Relaxed structures: I4/mmm In(101) on Fm-3m Co2MnAl(100)

5 cells of In(101) on 3 of Co2MnAl(100), with [1-3-1] along [001]; the film is strained by +2.0% and −1.6% in the plane and +0.0% along its normal. The learned potential PET-MAD placed the film on the substrate, for up to three pairs of terminations. DFT then relaxed up to 6 Å on each side of the interface, with the rest of the substrate held and the rest of the film rigid, and the same atoms of each slab alone.

The interface (Al15Co30In25Mn15), relaxed in r2SCAN+rVV10:
85
Lattice="3.992 3.992 0 -7.984 3.992 0 0 0 40.32" pbc="T T F"
Al 0 0 7.446
Mn -1.996 1.996 7.446
Mn 1.996 1.996 7.446
Al -3.992 3.992 7.446
Al 0 3.992 7.446
Mn -1.996 5.988 7.446
Co -3.992 1.996 8.857
Co 0 1.996 8.857
Co -5.988 3.992 8.857
Co -1.996 3.992 8.857
Co 1.996 3.992 8.857
Co -3.992 5.988 8.857
Mn 0 0 10.269
Al -1.996 1.996 10.269
Al 1.996 1.996 10.269
Mn -3.992 3.992 10.269
Mn 0 3.992 10.269
Al -1.996 5.988 10.269
Co -3.992 1.996 11.68
Co 0 1.996 11.68
Co -5.988 3.992 11.68
Co -1.996 3.992 11.68
Co 1.996 3.992 11.68
Co -3.992 5.988 11.68
Al 0 0 13.092
Mn -1.996 1.996 13.092
Mn 1.996 1.996 13.092
Al -3.992 3.992 13.092
Al 0 3.992 13.092
Mn -1.996 5.988 13.092
Co -3.992 1.996 14.503
Co 0 1.996 14.503
Co -5.988 3.992 14.503
Co -1.996 3.992 14.503
Co 1.996 3.992 14.503
Co -3.992 5.988 14.503
Al -1.996 1.996 15.918
Mn -3.997 3.997 15.921
Mn 0 3.992 15.911
Al -5.978 5.979 15.918
Al -2.007 5.997 15.918
Mn -3.988 7.98 15.922
Co -4.009 2.009 17.33
Co 0.016 1.985 17.328
Co -2.009 4.01 17.329
Co 2.008 3.975 17.328
Co -5.988 3.992 17.357
Co -3.992 5.989 17.359
Mn -1.996 1.996 18.683
Al -0.001 3.994 18.677
Mn 1.979 2.013 18.79
Al -4.002 3.998 18.757
Mn -1.98 5.974 18.792
Al -3.984 7.979 18.759
Co -3.865 1.958 20.142
Co -0.122 2.037 20.137
Co -1.963 3.87 20.136
Co 1.956 4.116 20.138
Co -5.986 3.996 20.195
Co -3.995 5.986 20.185
In -2.028 6.017 21.845
In -0.188 0.197 21.931
In -3.804 3.804 21.936
In -0.006 3.99 21.916
In -5.957 5.967 21.85
In -0.971 0.723 24.742
In -3.292 3.007 24.746
In -0.146 3.859 24.82
In -5.697 5.466 24.792
In -2.519 6.29 24.789
In 0.463 2.117 27.419
In -5.126 3.713 27.419
In -1.933 4.512 27.419
In 1.261 5.31 27.419
In -4.328 6.907 27.419
In -1.376 2.634 30.046
In 1.817 3.433 30.046
In -6.965 4.231 30.046
In -3.772 5.029 30.046
In -0.578 5.828 30.046
In -0.817 0.777 32.749
In -3.212 3.172 32.749
In -0.018 3.97 32.749
In -5.607 5.567 32.749
In -2.414 6.366 32.749

The strained slab of I4/mmm In(101) alone (In25), relaxed in r2SCAN+rVV10:
25
Lattice="3.992 3.992 0 -7.984 3.992 0 0 0 24" pbc="T T F"
In -1.472 2.384 6.625
In 1.722 3.183 6.623
In -7.06 3.981 6.62
In -3.866 4.779 6.623
In -0.673 5.577 6.624
In -0.839 0.64 9.312
In -3.235 3.035 9.313
In -0.041 3.833 9.313
In -5.63 5.43 9.312
In -2.436 6.23 9.312
In 0.429 2.043 11.993
In -5.16 3.64 11.993
In -1.966 4.438 11.993
In 1.227 5.237 11.993
In -4.361 6.833 11.993
In -1.41 2.561 14.62
In 1.784 3.359 14.62
In -6.999 4.157 14.62
In -3.805 4.956 14.62
In -0.611 5.754 14.62
In -0.851 0.703 17.323
In -3.246 3.098 17.323
In -0.052 3.897 17.323
In -5.641 5.494 17.323
In -2.447 6.292 17.323

The interface (Al15Co30In25Mn15), relaxed in r2SCAN+rVV10:
85
Lattice="3.992 3.992 0 -7.984 3.992 0 0 0 40.32" pbc="T T F"
Co -3.992 1.996 7.418
Co 0 1.996 7.418
Co -5.988 3.992 7.418
Co -1.996 3.992 7.418
Co 1.996 3.992 7.418
Co -3.992 5.988 7.418
Mn 0 0 8.83
Al -1.996 1.996 8.83
Al 1.996 1.996 8.83
Mn -3.992 3.992 8.83
Mn 0 3.992 8.83
Al -1.996 5.988 8.83
Co -3.992 1.996 10.241
Co 0 1.996 10.241
Co -5.988 3.992 10.241
Co -1.996 3.992 10.241
Co 1.996 3.992 10.241
Co -3.992 5.988 10.241
Al 0 0 11.653
Mn -1.996 1.996 11.653
Mn 1.996 1.996 11.653
Al -3.992 3.992 11.653
Al 0 3.992 11.653
Mn -1.996 5.988 11.653
Co -3.992 1.996 13.064
Co 0 1.996 13.064
Co -5.988 3.992 13.064
Co -1.996 3.992 13.064
Co 1.996 3.992 13.064
Co -3.992 5.988 13.064
Mn 0 0 14.475
Al -1.996 1.996 14.475
Al 1.996 1.996 14.475
Mn -3.992 3.992 14.475
Mn 0 3.992 14.475
Al -1.996 5.988 14.475
Co -3.992 1.995 15.894
Co -0.001 1.996 15.894
Co -5.987 3.99 15.892
Co -1.996 3.992 15.891
Co 1.994 3.993 15.892
Co -3.992 5.987 15.893
Al -0.001 0 17.298
Mn -1.998 1.999 17.301
Mn 1.995 1.996 17.295
Al -3.986 3.991 17.303
Al -0.006 3.99 17.305
Mn -1.995 5.984 17.3
Co -5.985 3.996 18.726
Co 1.991 3.986 18.729
Co -3.983 5.989 18.744
Co 0 5.987 18.735
Co -0.011 1.993 18.751
Co -1.997 3.991 18.773
Al -2.022 1.965 20.087
Al -5.986 5.986 20.055
Al -1.974 6.018 20.083
Mn -4.015 3.986 20.208
Mn 0.021 4 20.215
Mn -3.993 7.978 20.186
In -2.008 4.008 22.408
In 0.284 1.748 22.459
In -4.312 6.278 22.492
In -5.296 3.281 22.69
In 1.27 4.761 22.707
In -0.99 2.727 25.255
In 2.257 3.463 25.325
In -6.609 4.354 25.297
In -3.329 5.096 25.263
In -0.166 5.905 25.324
In -0.579 0.937 28.025
In -2.974 3.332 28.025
In 0.22 4.131 28.025
In -5.369 5.728 28.025
In -2.175 6.526 28.025
In -2.418 1.455 30.653
In 0.776 2.253 30.653
In -4.813 3.85 30.653
In -1.619 4.648 30.653
In -4.014 7.044 30.653
In -1.06 2.791 33.356
In 2.134 3.589 33.356
In -6.649 4.388 33.356
In -3.455 5.186 33.356
In -0.261 5.985 33.356
